Relaxed point defects in BeGa2O4 (Fd-3m)

Each is one defect in a periodic cell, named by the atoms that it adds and removes. Nearby atoms may have rearranged, and its site needn't be the most stable one. Unless it was free, the lattice is the bulk crystal's, which may come from another functional.

One O vacancy (Be16Ga32O63), relaxed in r2SCAN:
111
Lattice="-7.9471 7.9471 0 0 -7.9471 -7.9471 -7.9471 0 7.9471" pbc="T T T"
O -2.004 -5.981 -5.981
O -3.986 -3.986 -5.953
O -5.981 -2.004 -5.981
O -7.97 -0.023 -6.002
Be -0.983 -4.977 -4.977
Be -4.977 -0.983 -4.977
O -3.986 -5.953 -3.986
O -5.953 -3.986 -3.986
Ga -3.975 -3.975 -3.975
O -1.999 -3.968 -3.968
Ga -9.918 -1.971 -3.958
O -7.943 -1.956 -3.989
O -3.968 -1.999 -3.968
Ga -1.99 -1.99 -3.981
O -9.903 0.004 -3.989
Ga -7.929 0.018 -3.986
O -5.966 0.035 -4.002
O -7.912 1.981 -4.002
Be -6.939 -2.972 -2.972
Be -10.92 1.008 -2.972
O -5.981 -5.981 -2.004
Ga -9.918 -3.958 -1.971
O -7.943 -3.989 -1.956
O -3.968 -3.968 -1.999
Ga -1.99 -3.981 -1.99
Ga -11.905 -1.971 -1.971
O -9.927 -1.98 -1.98
O -5.952 -1.974 -1.974
Ga -3.981 -1.99 -1.99
O -2.004 -2.004 -2.004
O -11.936 0.004 -1.956
O -7.926 0.021 -2.008
Ga -5.951 0.02 -2.002
O -3.985 -0.016 -1.977
O -9.921 1.995 -1.974
Ga -7.927 1.996 -2.002
O -5.963 1.984 -2.035
O -7.963 3.963 -1.977
Be -4.977 -4.977 -0.983
Be -8.932 -0.985 -0.985
Be -1.022 -1.022 -1.022
Be -4.968 2.979 -1.016
O -7.97 -6.002 -0.023
O -9.903 -3.989 0.004
Ga -7.929 -3.986 0.018
O -5.966 -4.002 0.035
O -11.936 -1.956 0.004
O -7.926 -2.008 0.021
Ga -5.951 -2.002 0.02
O -3.985 -1.977 -0.016
O -13.949 -0.023 -0.023
Ga -11.933 0.018 0.018
O -9.956 0.021 0.021
O -5.955 -0.015 -0.015
Ga -3.985 -0.006 -0.006
O -2.004 0.003 0.003
O -11.949 1.981 0.035
Ga -9.949 1.996 0.02
O -7.962 1.992 -0.015
O -3.973 1.973 0.005
Ga -2.013 1.989 -0.008
O -9.924 3.963 -0.016
Ga -7.953 3.962 -0.006
O -5.974 3.974 0.005
O -7.944 5.944 0.003
Ga -5.959 5.934 -0.008
Be -15.192 0.703 0.703
Be -10.92 -2.972 1.008
Be -6.963 0.984 0.984
Be -10.917 4.977 1.01
O -7.912 -4.002 1.981
O -9.921 -1.974 1.995
Ga -7.927 -2.002 1.996
O -5.963 -2.035 1.984
O -11.949 0.035 1.981
Ga -9.949 0.02 1.996
O -7.962 -0.015 1.992
O -3.973 0.005 1.973
Ga -2.013 -0.008 1.989
Ga -12.02 2.037 2.037
O -9.983 1.984 1.984
O -5.951 1.996 1.996
Ga -3.98 1.984 1.984
Ga -13.857 3.875 2.037
O -11.847 4.048 2.023
O -7.942 3.974 1.973
Ga -5.963 3.967 1.984
Ga -7.955 5.934 1.989
O -9.909 5.985 2.005
Be -4.968 -1.016 2.979
Be -8.963 2.979 2.979
Ga -13.857 2.037 3.875
O -7.963 -1.977 3.963
O -9.924 -0.016 3.963
Ga -7.953 -0.006 3.962
O -5.974 0.005 3.974
O -11.847 2.023 4.048
O -7.942 1.973 3.974
Ga -5.963 1.984 3.967
O -13.872 4.048 4.048
Ga -11.898 3.996 3.996
O -9.915 4.009 4.009
O -11.886 5.98 4.009
Be -10.917 1.01 4.977
Be -14.884 4.977 4.977
O -7.944 0.003 5.944
Ga -5.959 -0.008 5.934
Ga -7.955 1.989 5.934
O -9.909 2.005 5.985
O -11.886 4.009 5.98
O -13.889 5.985 5.985
